Relaxed structures from a DFT study of interstitial H in amorphous InGaZnO4 of low density (5.53 g/cm³)

They can include metastable forms and reference structures, such as a clean host or a free molecule. Learned potentials proposed many of the starting structures, and made any amorphous part.

A periodic cell (Ga24HIn24O96Zn24, charge +1), relaxed in HSE06:
169
Lattice="13.2654 0 0 0 13.2654 0 0 0 13.2654" pbc="T T T"
In 7.573 1.851 0.067
O 11.384 3.084 0.206
Ga 2.766 1.732 0.273
Zn 10.438 9.6 0.632
Zn 13.115 2.279 0.735
O 3.693 8.562 0.884
O 6.79 8.828 0.855
O 5.488 4.118 0.981
O 8.8 10.855 1.03
O 6.293 0.502 1.086
O 7.88 5.836 1.151
Zn 9.898 5.985 1.193
O 4.209 11.964 1.249
O 1.939 0.401 1.328
In 10.016 12.539 1.343
In 5.1 10.008 1.371
Ga 2.38 11.864 1.407
O 3.047 2.884 1.66
O 8.207 2.921 1.72
Zn 3.719 4.68 1.654
Zn 10.208 3.057 1.85
Ga 7.088 4.355 1.827
Ga 7.591 7.519 1.808
O 9.442 7.842 1.78
O 12.091 12.533 1.802
O 11.408 9.726 2.272
O 10.662 4.815 2.507
Ga 5.487 13.035 2.541
O 10.209 1.266 2.622
Zn 3.411 7.75 2.571
O 0.131 2.073 2.652
O 1.478 11.008 2.722
Zn 8.114 10.773 2.86
O 4.105 5.987 2.988
Zn 12.749 10.876 3.021
O 6.208 11.24 2.961
In 2.326 1.564 3.072
Ga 10.303 8.639 3.206
In 12.052 0.659 3.428
O 6.728 7.399 3.441
O 3.99 9.879 3.421
O 9.287 12.241 3.42
O 4 0.366 3.574
O 6.777 4.585 3.687
O 6.519 0.55 4.033
In 8.541 0.881 3.96
Ga 5.602 6.046 4.022
O 8.909 9.471 4.041
Ga 11.109 5.579 4.066
O 11.308 7.413 4.125
O 2.287 8.002 4.088
Ga 2.088 9.871 4.101
Zn 0.041 3.118 4.394
Ga 5.285 10.601 4.497
O 0.147 9.719 4.583
O 12.268 12.231 4.585
O 1.891 2.63 4.701
O 12.607 4.847 4.848
Ga 8.134 4.314 4.914
Zn 7.574 8.394 4.871
O 9.008 2.704 4.959
Zn 10.329 11.732 5.05
Ga 5.014 0.459 5.148
O 9.538 5.548 5.062
O 11.959 1.897 5.162
O 6.027 9.378 5.615
O 4.93 6.3 5.704
In 2.93 6.961 5.708
In 12.238 8.415 5.697
O 2.206 10.855 5.715
O 4.951 11.96 5.753
O 9.496 0.199 5.914
Ga 10.395 1.892 6.016
O 11.02 10.224 6.062
In 0.092 11.205 6.092
O 4.588 1.851 6.227
O 2.143 5.092 6.215
In 2.99 3.213 6.33
Ga 0.326 5.374 6.305
O 0.498 7.17 6.304
O 7.455 4.819 6.529
O 8.22 7.82 6.635
Ga 9.372 6.416 6.711
In 3.672 10.88 7.123
O 10.907 7.498 7.213
Zn 5.864 5.589 7.333
O 2.913 8.222 7.416
O 7.205 1.952 7.466
O 1.559 2.3 7.515
Zn 8.546 0.512 7.627
In 6.589 8.934 7.57
In 9.982 9.369 7.623
O 13.234 9.671 7.678
O 10.016 2.208 7.788
Ga 5.497 2.452 7.796
O 4.517 4.074 7.798
O 12.909 4.61 7.836
Zn 1.028 8.131 7.941
O 8.157 10.217 7.917
O 13.018 12.312 7.873
In 8.422 3.617 7.994
O 9.757 5.219 8.02
O 2.791 12.377 8.211
In 1.14 0.473 8.341
O 4.889 9.898 8.508
O 5.91 7.179 8.562
Ga 0.617 3.342 8.746
In 11.493 5.73 8.978
Ga 12.629 10.827 8.988
In 3.973 7.771 9.107
O 4.838 1.55 9.216
O 7.025 4.156 9.325
O 10.848 10.411 9.261
O 7.97 12.99 9.269
O 12.998 1.835 9.436
O 0.622 6.88 9.361
Zn 11.065 2.35 9.476
Zn 3.753 4.567 9.543
H 1.516 6.465 9.575
Zn 8.088 11.005 9.594
Zn 6.274 0.49 9.801
O 1.935 3.665 9.945
Ga 3.202 12.412 9.996
O 2.987 6.257 10.141
O 2.083 0.579 10.302
O 11.412 4.108 10.283
O 11.349 7.327 10.356
O 4.979 12.376 10.51
Zn 3.635 1.961 10.642
Zn 6.618 7.498 10.614
O 7.082 9.44 10.604
O 10.056 1.241 10.671
O 8.423 6.499 10.73
In 5.129 10.283 10.722
O 2.968 10.707 10.665
O 13.258 10.838 10.706
Ga 7.474 4.911 10.885
O 4.591 8.32 11.033
Ga 8.749 0.064 11.146
Zn 0.586 1.516 11.193
Zn 10.575 10.495 11.159
In 13.18 7.244 11.314
O 8.813 11.488 11.318
O 4.066 3.725 11.388
O 5.949 5.866 11.505
Ga 9.892 7.188 11.544
Ga 1.481 10.239 11.585
O 7.018 0.646 11.664
In 2.022 4.518 11.88
O 1.45 8.437 11.956
O 0.209 5.435 12.142
O 7.19 3.597 12.193
Zn 11.692 4.548 12.17
O 9.661 8.91 12.183
O 3.922 1.037 12.37
Zn 10.844 1.582 12.372
Ga 5.429 4.379 12.444
In 3.351 7.468 12.423
O 12.67 0.815 12.543
In 7.797 10.02 12.612
O 1.367 2.634 12.675
O 5.819 10.852 12.699
In 5.362 12.877 12.693
O 10.696 6.116 12.763
O 11.181 11.151 12.848
O 9.296 0.576 13.127
O 1.46 11.29 13.122
In 12.879 12.159 13.146
O 3.143 5.62 13.241

A periodic cell (Ga24HIn24O96Zn24, charge +1), relaxed in r2SCAN:
169
Lattice="13.2654 0 0 0 13.2654 0 0 0 13.2654" pbc="T T T"
In 7.647 1.784 0.102
O 11.374 3.024 0.212
Ga 2.806 1.724 0.284
Zn 10.401 9.519 0.682
Zn 13.108 2.202 0.763
O 6.722 8.684 0.811
O 5.607 4.09 0.902
O 3.676 8.579 1.002
O 8.733 10.741 1.042
O 6.278 0.469 1.065
O 4.175 11.974 1.227
O 1.932 0.406 1.296
O 7.974 5.708 1.329
Zn 9.972 5.96 1.27
In 10.047 12.416 1.315
In 5.113 10.012 1.37
Ga 2.33 11.836 1.398
Zn 3.808 4.624 1.568
O 3.141 2.852 1.682
Ga 7.559 7.431 1.82
O 9.412 7.822 1.77
O 12.146 12.512 1.784
O 8.176 2.718 1.941
Zn 10.248 3.04 1.887
Ga 7.132 4.229 1.94
O 11.233 9.801 2.389
Ga 5.41 13.015 2.51
O 10.258 1.244 2.583
O 10.72 4.761 2.599
O 0.151 2.148 2.685
Zn 3.399 7.817 2.709
O 1.424 11.043 2.763
O 4.028 5.974 2.883
Zn 8.051 10.731 2.875
Zn 12.692 10.894 3.013
O 6.132 11.191 2.971
In 2.284 1.602 3.093
Ga 10.17 8.613 3.268
O 9.173 12.261 3.34
In 12.087 0.685 3.393
O 6.59 7.366 3.401
O 3.89 9.839 3.496
O 3.913 0.335 3.566
O 6.649 4.492 3.737
In 8.461 0.986 3.763
O 6.448 0.528 3.992
Ga 5.497 5.981 3.959
O 11.213 7.367 4.138
O 2.117 7.991 4.105
O 8.712 9.362 4.085
Ga 10.976 5.527 4.213
Ga 1.978 9.891 4.153
Zn 13.257 3.192 4.522
Ga 5.21 10.582 4.53
O 0.041 9.742 4.603
O 12.187 12.277 4.567
O 1.867 2.767 4.702
O 8.973 2.7 4.948
Zn 7.367 8.296 4.923
Ga 7.989 4.25 5.01
O 9.287 5.607 5.028
Zn 10.217 11.813 4.959
Ga 4.949 0.436 5.125
O 11.928 1.908 5.163
O 12.431 4.845 5.171
O 4.787 6.198 5.628
In 2.84 6.973 5.71
In 12.085 8.457 5.686
O 5.891 9.359 5.693
O 2.064 10.905 5.756
O 4.874 11.952 5.769
O 9.42 0.179 5.868
Ga 10.34 1.843 5.992
O 10.883 10.332 5.968
In 13.209 11.302 6.098
O 4.536 1.879 6.153
In 2.968 3.329 6.337
O 2.002 5.183 6.412
O 0.304 7.268 6.534
O 7.145 4.414 6.61
Ga 0.176 5.461 6.604
O 7.582 7.311 6.627
Ga 9.215 6.486 6.704
O 10.575 7.683 7.098
In 3.603 10.786 7.121
Zn 5.848 5.714 7.224
O 2.973 8.441 7.207
Zn 8.545 0.374 7.608
O 1.545 2.405 7.572
O 12.901 9.813 7.649
O 7.16 1.786 7.654
Ga 5.46 2.431 7.691
O 9.763 5.077 7.741
In 6.405 8.807 7.662
In 10.084 9.61 7.715
O 10.004 2.089 7.8
O 4.502 4.084 7.779
Zn 1.064 8.577 7.753
O 12.996 12.439 7.933
O 8.095 9.966 7.976
In 8.391 3.487 8.055
O 13.011 4.842 8.318
O 2.75 12.298 8.265
In 1.2 0.526 8.372
O 4.813 9.891 8.623
O 5.515 7.078 8.666
Ga 0.748 3.409 8.931
O 4.812 1.521 9.136
Ga 12.638 10.979 9.092
In 3.529 7.917 9.212
O 7.955 12.84 9.247
In 11.064 5.514 9.263
Zn 3.76 4.733 9.447
O 10.829 10.633 9.36
Zn 11.054 2.138 9.486
O 13.046 1.951 9.567
O 7.284 4.075 9.635
O 1.504 8.59 9.608
Zn 7.966 10.868 9.611
Zn 6.287 0.481 9.697
Ga 3.19 12.349 10.046
O 2.272 3.45 10.056
O 2.712 6.16 10.249
O 11.738 7.271 10.248
O 2.088 0.536 10.35
H 5.788 3.734 10.351
O 9.257 6.245 10.443
Zn 3.647 1.999 10.546
O 10.829 3.836 10.459
O 4.993 12.372 10.52
Zn 6.284 7.402 10.559
O 7.007 9.267 10.624
O 10.234 0.856 10.653
In 0.523 7.101 10.687
In 5.093 10.223 10.801
O 0.015 10.985 10.812
O 4.972 3.874 10.933
O 3.006 10.71 10.86
Ga 8.146 4.906 11.003
O 4.48 8.207 11.112
Ga 8.726 13.218 11.13
Zn 10.516 10.559 11.231
Zn 0.622 1.438 11.275
O 8.679 11.371 11.344
O 0.114 5.217 11.48
Ga 1.45 10.041 11.541
O 7.04 0.696 11.602
Ga 10.35 7.233 11.565
O 6.738 6.021 11.736
In 1.973 4.514 11.862
Zn 11.65 4.473 12.162
O 1.351 8.31 12.236
O 9.776 8.865 12.162
O 4.022 1.252 12.317
Zn 10.847 1.512 12.35
O 7.677 3.659 12.381
Ga 5.951 4.521 12.444
O 12.694 0.782 12.6
In 3.256 7.483 12.611
In 7.77 9.858 12.619
In 5.362 12.907 12.628
O 1.386 2.652 12.717
O 5.833 10.841 12.726
O 10.853 6.086 12.88
O 11.103 11.163 12.934
O 9.304 0.493 13.119
O 3.281 5.474 13.105
O 1.461 11.158 13.143
In 12.906 12.067 13.066

A periodic cell (Ga24HIn24O96Zn24, charge +1), relaxed in HSE06:
169
Lattice="13.2654 0 0 0 13.2654 0 0 0 13.2654" pbc="T T T"
In 7.644 1.776 0.109
O 11.382 3.026 0.23
Ga 2.801 1.728 0.282
Zn 10.402 9.527 0.674
Zn 13.117 2.216 0.762
O 6.736 8.716 0.821
O 5.598 4.124 0.908
O 3.695 8.568 0.992
O 8.738 10.755 1.033
O 6.258 0.477 1.057
O 4.168 11.962 1.231
O 1.945 0.413 1.308
O 7.971 5.729 1.309
Zn 9.976 5.975 1.28
In 10.034 12.42 1.323
In 5.108 10.014 1.361
Ga 2.327 11.844 1.409
Zn 3.792 4.64 1.561
O 3.129 2.861 1.673
Ga 7.564 7.446 1.814
O 9.412 7.832 1.774
O 12.116 12.522 1.792
O 8.175 2.741 1.909
Zn 10.239 3.043 1.899
Ga 7.138 4.247 1.92
O 11.249 9.789 2.378
Ga 5.415 13.013 2.506
O 10.243 1.253 2.623
O 10.711 4.772 2.611
O 0.152 2.122 2.691
Zn 3.391 7.813 2.701
O 1.426 11.032 2.763
O 4.029 5.976 2.89
Zn 8.052 10.732 2.871
Zn 12.693 10.888 3.023
O 6.126 11.191 2.962
In 2.295 1.614 3.087
Ga 10.182 8.618 3.263
O 9.179 12.258 3.343
In 12.073 0.685 3.404
O 6.6 7.366 3.393
O 3.889 9.835 3.491
O 3.926 0.353 3.552
O 6.675 4.511 3.724
In 8.47 0.963 3.81
Ga 5.507 5.984 3.946
O 6.457 0.52 3.991
O 11.217 7.381 4.149
O 2.128 7.988 4.116
O 8.724 9.363 4.073
Ga 10.995 5.541 4.215
Ga 1.98 9.883 4.156
Zn 13.258 3.18 4.514
Ga 5.203 10.582 4.519
O 0.043 9.74 4.617
O 12.204 12.28 4.572
O 1.874 2.756 4.697
Zn 7.374 8.305 4.915
O 8.965 2.7 4.954
Ga 8.007 4.263 5
Zn 10.233 11.82 4.969
Ga 4.951 0.436 5.112
O 9.319 5.598 5.052
O 11.923 1.904 5.169
O 12.445 4.84 5.158
O 4.796 6.204 5.611
In 2.856 6.96 5.702
In 12.079 8.467 5.701
O 5.903 9.377 5.683
O 2.077 10.888 5.761
O 4.862 11.953 5.751
O 9.419 0.192 5.867
Ga 10.337 1.856 5.995
O 10.883 10.337 5.985
O 4.524 1.865 6.148
In 13.227 11.297 6.095
In 2.961 3.317 6.33
O 2.008 5.176 6.386
O 0.272 7.254 6.534
O 7.18 4.461 6.602
Ga 0.183 5.454 6.594
O 7.594 7.336 6.625
Ga 9.215 6.492 6.714
O 10.555 7.71 7.089
In 3.609 10.803 7.121
Zn 5.848 5.726 7.206
O 2.983 8.399 7.21
Zn 8.526 0.406 7.61
O 7.156 1.818 7.609
O 1.561 2.381 7.567
In 6.389 8.816 7.644
O 12.935 9.814 7.631
Ga 5.445 2.409 7.684
Zn 1.07 8.546 7.739
In 10.053 9.618 7.705
O 9.993 2.111 7.797
O 4.501 4.064 7.76
O 9.753 5.103 7.78
O 13.017 12.424 7.923
In 8.381 3.507 8.042
O 8.077 9.958 7.992
O 13.016 4.815 8.299
O 2.757 12.302 8.262
In 1.203 0.514 8.369
O 4.809 9.904 8.609
O 5.52 7.097 8.655
Ga 0.747 3.385 8.909
O 4.818 1.511 9.138
Ga 12.642 10.959 9.073
In 3.519 7.881 9.208
O 7.946 12.854 9.249
In 11.073 5.489 9.285
O 10.838 10.606 9.343
Zn 3.771 4.699 9.44
O 13.058 1.923 9.543
Zn 11.06 2.126 9.483
O 7.295 4.029 9.646
O 1.502 8.523 9.591
Zn 7.942 10.88 9.614
Zn 6.277 0.469 9.728
Ga 3.186 12.341 10.04
O 2.257 3.439 10.051
O 2.749 6.13 10.246
O 2.085 0.523 10.339
O 11.726 7.245 10.26
H 5.785 3.696 10.367
Zn 3.636 1.978 10.543
O 10.936 3.822 10.471
O 9.267 6.194 10.488
O 4.98 12.361 10.531
Zn 6.264 7.419 10.558
O 6.984 9.287 10.646
O 10.215 0.877 10.667
In 0.499 7.126 10.718
In 5.071 10.218 10.801
O 0.01 10.961 10.793
O 4.971 3.839 10.937
O 2.99 10.712 10.861
Ga 8.105 4.898 11.01
O 4.455 8.214 11.101
Ga 8.725 13.219 11.133
Zn 10.518 10.546 11.222
Zn 0.625 1.44 11.267
O 8.687 11.375 11.337
O 0.145 5.272 11.542
O 7.042 0.678 11.622
Ga 10.344 7.222 11.578
Ga 1.44 10.073 11.571
O 6.695 6.006 11.711
In 1.985 4.524 11.838
Zn 11.676 4.494 12.194
O 1.359 8.337 12.236
O 9.767 8.86 12.154
O 4.007 1.23 12.32
Zn 10.85 1.515 12.364
O 7.644 3.648 12.386
Ga 5.928 4.511 12.444
O 12.702 0.784 12.599
In 3.247 7.491 12.605
In 7.765 9.882 12.619
In 5.353 12.903 12.633
O 1.396 2.661 12.704
O 5.819 10.846 12.721
O 10.877 6.109 12.902
O 11.108 11.167 12.926
O 9.305 0.5 13.138
O 3.262 5.491 13.096
In 12.884 12.085 13.096
O 1.435 11.188 13.155

A periodic cell (Ga24HIn24O96Zn24, charge -1), relaxed in r2SCAN:
169
Lattice="13.2654 0 0 0 13.2654 0 0 0 13.2654" pbc="T T T"
In 7.658 1.771 0.092
O 2.929 5.639 0.09
O 11.418 3.025 0.21
Ga 2.838 1.71 0.259
Zn 13.164 2.187 0.722
Zn 10.42 9.509 0.675
O 5.545 4.158 0.889
O 6.727 8.704 0.851
O 3.661 8.595 1.005
O 8.753 10.746 1.042
O 6.313 0.452 1.089
O 4.185 11.975 1.25
O 1.948 0.401 1.282
O 7.963 5.729 1.278
Zn 9.955 5.953 1.267
Ga 2.323 11.822 1.342
In 10.074 12.41 1.293
In 5.096 10.012 1.407
Zn 3.743 4.65 1.563
O 3.186 2.823 1.665
O 12.161 12.519 1.734
Zn 10.252 3.035 1.849
Ga 7.553 7.429 1.834
O 9.407 7.82 1.785
O 8.181 2.777 1.874
Ga 7.086 4.26 1.871
O 11.248 9.805 2.381
Ga 5.422 13.013 2.53
O 10.25 1.249 2.581
O 10.698 4.75 2.584
O 0.173 2.136 2.659
Zn 3.365 7.743 2.652
O 1.453 11.065 2.758
O 4.007 5.938 2.949
Zn 8.064 10.734 2.871
Zn 12.729 10.904 2.969
O 6.158 11.206 2.999
In 2.313 1.585 3.071
Ga 10.182 8.622 3.264
O 9.208 12.249 3.337
In 12.1 0.678 3.354
O 6.596 7.35 3.421
O 3.925 9.877 3.506
O 3.946 0.344 3.598
O 6.656 4.506 3.698
In 8.484 0.96 3.788
O 6.471 0.531 4.024
Ga 5.484 5.977 4
O 11.228 7.366 4.111
O 2.162 8.009 4.087
O 8.733 9.374 4.093
Ga 2.025 9.904 4.127
Ga 10.991 5.525 4.181
Zn 0.032 3.179 4.486
O 12.222 12.275 4.54
O 0.068 9.742 4.561
Ga 5.221 10.611 4.566
O 1.916 2.785 4.659
O 8.981 2.705 4.936
Zn 7.378 8.306 4.921
Zn 10.266 11.813 4.946
Ga 7.994 4.26 4.965
O 9.31 5.601 5.018
O 11.945 1.906 5.124
O 12.454 4.83 5.085
Ga 4.971 0.441 5.169
In 12.142 8.446 5.65
O 4.774 6.226 5.667
In 2.779 6.97 5.733
O 5.925 9.379 5.707
O 2.088 10.929 5.728
O 4.873 11.96 5.817
O 9.449 0.187 5.852
Ga 10.368 1.859 5.967
O 10.937 10.344 5.971
In 13.233 11.255 6.081
O 4.571 1.889 6.203
In 2.973 3.299 6.354
O 1.993 5.137 6.425
O 0.386 7.226 6.352
O 7.144 4.431 6.56
Ga 0.157 5.431 6.562
O 7.629 7.337 6.621
Ga 9.245 6.492 6.688
O 10.625 7.679 7.047
O 2.9 8.419 7.247
In 3.547 10.727 7.161
Zn 5.831 5.692 7.265
O 1.504 2.316 7.47
Zn 8.578 0.398 7.604
O 7.175 1.788 7.651
In 6.435 8.806 7.672
In 10.135 9.587 7.709
O 12.938 9.725 7.654
O 10.018 2.102 7.772
Ga 5.487 2.48 7.759
O 4.501 4.107 7.812
O 9.768 5.109 7.759
O 13.027 12.382 7.893
In 8.403 3.512 8.007
Zn 0.963 8.334 7.963
O 8.143 9.951 7.987
O 12.825 4.639 8.127
O 2.778 12.265 8.322
In 1.225 0.478 8.373
O 4.831 9.89 8.63
O 5.538 7.109 8.671
Ga 0.688 3.353 8.814
H 0.55 6.838 8.789
Ga 12.691 10.938 9.071
O 4.84 1.559 9.192
In 3.561 7.979 9.235
O 8.007 12.847 9.238
In 11.078 5.491 9.297
O 10.877 10.591 9.36
O 13.049 1.86 9.5
Zn 11.082 2.134 9.456
O 7.206 4.128 9.486
Zn 3.777 4.735 9.509
Zn 7.977 10.874 9.606
Zn 6.349 0.532 9.705
O 1.721 9.003 9.704
O 2.15 3.527 9.91
Ga 3.295 12.45 10.083
O 2.16 0.624 10.317
O 2.811 6.263 10.32
O 11.645 7.266 10.299
O 10.975 3.802 10.475
O 9.187 6.152 10.525
O 5.123 12.384 10.468
O 10.245 0.873 10.637
Zn 3.676 2.108 10.591
In 0.534 7.124 10.602
Zn 6.234 7.423 10.6
O 7.018 9.267 10.633
In 5.108 10.258 10.818
O 0.056 11.089 10.787
Ga 7.944 4.884 10.944
O 3.116 10.942 11.113
Ga 8.768 13.204 11.133
Zn 0.658 1.49 11.229
O 4.482 8.281 11.174
Zn 10.516 10.493 11.217
O 4.274 3.907 11.333
O 8.704 11.357 11.34
Ga 1.52 10.046 11.38
O 0.198 5.25 11.509
O 7.084 0.659 11.617
Ga 10.293 7.172 11.602
O 6.511 5.915 11.663
In 2.099 4.526 11.827
Zn 11.781 4.506 12.181
O 1.268 8.343 12.183
O 9.738 8.831 12.187
O 4.03 1.137 12.314
Zn 10.887 1.545 12.317
O 7.479 3.572 12.27
Ga 5.733 4.371 12.343
O 12.725 0.784 12.548
In 3.159 7.52 12.593
In 7.775 9.852 12.632
In 5.396 12.875 12.639
O 1.435 2.646 12.685
O 5.867 10.838 12.759
O 10.882 6.071 12.916
O 11.114 11.131 12.905
In 12.92 12.05 12.959
O 9.348 0.504 13.11
O 1.426 11.097 13.155

A periodic cell (Ga24HIn24O96Zn24, charge -1), relaxed in HSE06:
169
Lattice="13.2654 0 0 0 13.2654 0 0 0 13.2654" pbc="T T T"
In 7.651 1.767 0.097
O 2.944 5.649 0.064
O 11.428 3.019 0.223
Ga 2.836 1.709 0.261
Zn 13.17 2.186 0.723
Zn 10.422 9.512 0.665
O 5.544 4.179 0.882
O 6.74 8.739 0.869
O 3.675 8.59 1.008
O 8.76 10.757 1.033
O 6.293 0.463 1.086
O 1.966 0.404 1.298
O 7.956 5.758 1.26
Zn 9.954 5.966 1.275
Ga 2.317 11.822 1.341
O 4.179 11.963 1.257
In 10.066 12.41 1.297
In 5.091 10.016 1.408
Zn 3.741 4.662 1.553
O 3.175 2.831 1.66
O 12.134 12.525 1.734
O 8.188 2.813 1.827
Ga 7.091 4.282 1.848
Ga 7.559 7.449 1.836
O 9.41 7.828 1.795
Zn 10.246 3.038 1.858
O 11.266 9.792 2.368
Ga 5.428 13.014 2.532
O 10.232 1.259 2.621
O 10.695 4.763 2.592
O 0.174 2.106 2.665
Zn 3.363 7.74 2.657
O 1.456 11.046 2.752
O 4.019 5.941 2.945
Zn 8.066 10.736 2.865
Zn 12.733 10.897 2.974
O 6.154 11.211 2.997
In 2.326 1.594 3.067
Ga 10.199 8.626 3.263
O 9.217 12.245 3.34
In 12.085 0.675 3.359
O 6.607 7.352 3.421
O 3.928 9.875 3.508
O 3.962 0.364 3.591
O 6.68 4.525 3.683
In 8.497 0.929 3.846
O 6.482 0.526 4.029
Ga 5.495 5.981 3.992
O 11.238 7.382 4.128
O 2.173 8.009 4.102
O 8.746 9.377 4.078
Ga 2.028 9.9 4.131
Ga 11.013 5.54 4.18
Zn 0.031 3.164 4.477
O 12.238 12.277 4.542
O 0.071 9.742 4.577
Ga 5.218 10.616 4.561
O 1.917 2.761 4.662
O 8.976 2.706 4.946
Zn 7.388 8.321 4.917
Ga 8.014 4.276 4.95
O 9.344 5.596 5.031
Zn 10.283 11.816 4.954
O 11.94 1.899 5.128
O 12.471 4.829 5.074
Ga 4.975 0.444 5.164
O 4.774 6.236 5.65
In 2.784 6.966 5.737
In 12.146 8.453 5.672
O 5.939 9.399 5.702
O 2.099 10.917 5.735
O 4.863 11.963 5.806
O 9.45 0.197 5.854
Ga 10.369 1.87 5.972
O 10.936 10.347 5.986
In 13.249 11.255 6.077
O 4.555 1.877 6.206
In 2.963 3.285 6.349
O 2.001 5.128 6.394
O 0.374 7.217 6.364
O 7.179 4.492 6.544
Ga 0.168 5.424 6.555
O 7.654 7.374 6.619
Ga 9.25 6.499 6.69
O 10.613 7.705 7.044
In 3.552 10.742 7.165
Zn 5.813 5.694 7.25
O 2.906 8.392 7.254
O 1.518 2.3 7.479
Zn 8.557 0.433 7.609
O 7.173 1.826 7.576
O 12.963 9.734 7.636
In 6.424 8.813 7.657
In 10.098 9.595 7.693
O 10.011 2.119 7.77
Ga 5.479 2.464 7.756
O 4.5 4.091 7.799
O 9.768 5.131 7.78
O 13.045 12.375 7.882
In 8.401 3.533 7.975
Zn 0.97 8.33 7.963
O 8.122 9.952 8.002
O 12.84 4.63 8.117
O 2.783 12.269 8.322
In 1.227 0.47 8.373
O 4.824 9.894 8.622
O 5.544 7.126 8.659
Ga 0.682 3.336 8.807
H 0.517 6.824 8.809
Ga 12.68 10.93 9.051
O 4.858 1.559 9.201
In 3.556 7.968 9.233
O 7.992 12.866 9.242
In 11.083 5.477 9.308
O 10.875 10.566 9.34
O 13.052 1.839 9.486
Zn 11.08 2.129 9.461
O 7.234 4.076 9.487
Zn 3.759 4.712 9.5
Zn 7.948 10.89 9.609
Zn 6.334 0.516 9.745
O 1.724 8.982 9.706
O 2.13 3.517 9.916
Ga 3.285 12.438 10.085
O 2.158 0.612 10.309
O 2.814 6.251 10.283
O 11.641 7.235 10.311
O 11.046 3.801 10.478
O 5.105 12.369 10.486
Zn 3.673 2.093 10.596
O 9.193 6.111 10.554
In 0.531 7.112 10.608
Zn 6.218 7.429 10.598
O 10.225 0.891 10.654
O 6.994 9.282 10.658
In 5.086 10.247 10.83
O 0.044 11.071 10.766
Ga 7.926 4.863 10.941
O 3.099 10.929 11.103
Ga 8.765 13.204 11.141
Zn 0.66 1.485 11.224
O 4.46 8.276 11.174
Zn 10.512 10.476 11.205
O 4.259 3.891 11.334
O 8.708 11.359 11.332
Ga 1.503 10.04 11.36
O 7.083 0.638 11.642
O 0.226 5.277 11.564
O 6.49 5.896 11.629
Ga 10.287 7.159 11.607
In 2.105 4.525 11.823
Zn 11.796 4.52 12.204
O 1.266 8.345 12.174
O 9.726 8.822 12.179
O 4.017 1.115 12.321
Zn 10.892 1.533 12.337
O 7.448 3.555 12.262
Ga 5.716 4.367 12.337
O 12.732 0.77 12.545
In 3.144 7.536 12.604
In 7.771 9.871 12.633
O 1.441 2.642 12.681
In 5.388 12.87 12.653
O 5.855 10.841 12.761
O 10.888 6.081 12.929
O 11.117 11.129 12.893
In 12.907 12.046 12.968
O 9.343 0.507 13.129
O 1.414 11.119 13.149
